Relaxed surfaces of CeIrGe (Pnma)

Miller indices refer to the conventional cell with roughly a = 7.1 Å, b = 4.4 Å, c = 7.6 Å. A slab's termination, or an adsorbate's site, needn't be the most stable one. Unless it was free, the lattice is the bulk crystal's, which may come from another functional.

A (210) slab (16 Ce, 16 Ge and 16 Ir atoms, net moment 11.8 μB), relaxed in r2SCAN:
48
Lattice="7.5402 0 0 0 11.324 0 0 0 25.6788" pbc="T T F"
Ce 1.678 5.233 8.088
Ce 2.092 10.895 8.088
Ir 2.912 2.701 8.283
Ir 0.859 8.363 8.283
Ge 0.504 2.173 8.444
Ge 3.266 7.835 8.444
Ge 4.551 4.46 8.957
Ge 6.76 10.122 8.957
Ce 5.229 1.45 9.25
Ce 6.082 7.112 9.25
Ir 6.897 4.029 9.615
Ir 4.414 9.691 9.615
Ir 0.625 0.37 10.548
Ir 3.145 6.032 10.548
Ce 2.288 3.011 10.925
Ce 1.482 8.673 10.925
Ge 0.647 5.576 11.129
Ge 3.123 11.238 11.129
Ge 6.907 2.311 11.675
Ge 4.403 7.973 11.675
Ce 5.302 4.9 12.077
Ce 6.009 10.562 12.077
Ir 4.415 1.824 12.316
Ir 6.896 7.486 12.316
Ir 0.645 3.838 13.363
Ir 3.125 9.5 13.363
Ce 1.532 0.762 13.602
Ce 2.239 6.424 13.602
Ge 3.137 3.351 14.004
Ge 0.633 9.013 14.004
Ge 4.417 0.086 14.55
Ge 6.893 5.748 14.55
Ce 6.059 2.651 14.754
Ce 5.252 8.313 14.754
Ir 4.396 5.292 15.13
Ir 6.915 10.954 15.13
Ir 3.127 1.633 16.064
Ir 0.643 7.295 16.064
Ce 1.459 4.212 16.429
Ce 2.311 9.874 16.429
Ge 0.781 1.202 16.722
Ge 2.989 6.864 16.722
Ge 4.275 3.489 17.234
Ge 7.036 9.151 17.234
Ir 6.682 2.961 17.396
Ir 4.629 8.623 17.396
Ce 5.448 0.429 17.591
Ce 5.862 6.091 17.591

A (201) slab (16 Ce, 16 Ge and 16 Ir atoms, net moment 9.7 μB), relaxed in r2SCAN:
48
Lattice="4.4067 0 0 0 16.6727 0 0 0 28.0281" pbc="T T F"
Ge 3.305 2.831 7.481
Ce 1.102 5.088 7.774
Ce 1.102 13.439 8.406
Ir 1.102 2.271 8.51
Ge 1.102 16.44 8.458
Ir 3.305 15.183 9.197
Ge 3.305 6.632 9.312
Ir 1.102 7.714 9.644
Ir 3.305 4.154 9.69
Ce 3.305 9.9 9.674
Ce 3.305 1.052 10.17
Ge 3.305 13.015 10.553
Ge 1.102 3.29 10.714
Ir 1.102 11.827 10.786
Ce 1.102 14.992 11.643
Ce 1.102 6.272 11.739
Ge 1.102 9.381 11.662
Ir 1.102 1.366 12.504
Ir 3.305 8.556 12.599
Ce 3.305 3.496 12.855
Ge 3.305 0.308 13.19
Ce 3.305 11.246 13.162
Ir 3.305 14.464 13.784
Ge 3.305 6.474 13.945
Ge 1.102 13.231 14.083
Ir 1.102 5.241 14.244
Ge 1.102 2.724 14.838
Ce 1.102 8.459 14.866
Ce 1.102 16.209 15.173
Ir 1.102 11.149 15.429
Ir 3.305 1.666 15.524
Ce 3.305 13.433 16.289
Ce 3.305 4.713 16.385
Ge 3.305 10.324 16.366
Ir 3.305 7.878 17.242
Ge 3.305 16.415 17.314
Ge 1.102 6.69 17.475
Ce 1.102 1.98 17.858
Ir 1.102 15.551 18.339
Ce 1.102 9.805 18.355
Ir 3.305 11.991 18.384
Ge 1.102 13.073 18.716
Ir 1.102 4.522 18.831
Ir 3.305 0.762 19.518
Ge 3.305 3.265 19.57
Ce 3.305 6.266 19.622
Ce 3.305 14.617 20.254
Ge 1.102 0.201 20.547

A (100) slab (8 Ce, 8 Ge and 8 Ir atoms, net moment 6.1 μB), relaxed in r2SCAN:
24
Lattice="4.4067 0 0 0 7.5402 0 0 0 29.5729" pbc="T T F"
Ce 1.102 5.405 7.976
Ge 1.102 0.753 8.942
Ir 3.305 6.809 9.23
Ir 1.102 3.09 9.867
Ge 3.305 4.335 9.901
Ce 3.305 1.492 10.998
Ce 1.102 6.033 11.39
Ge 1.102 3.121 12.488
Ir 3.305 4.44 12.773
Ir 1.102 0.678 13.283
Ge 3.305 6.93 13.531
Ce 3.305 2.263 14.657
Ce 1.102 5.278 14.916
Ge 1.102 0.61 16.042
Ir 3.305 6.862 16.29
Ir 1.102 3.1 16.8
Ge 3.305 4.42 17.085
Ce 3.305 1.507 18.183
Ce 1.102 6.048 18.575
Ge 1.102 3.205 19.672
Ir 3.305 4.45 19.706
Ir 1.102 0.731 20.343
Ge 3.305 6.787 20.631
Ce 3.305 2.135 21.597
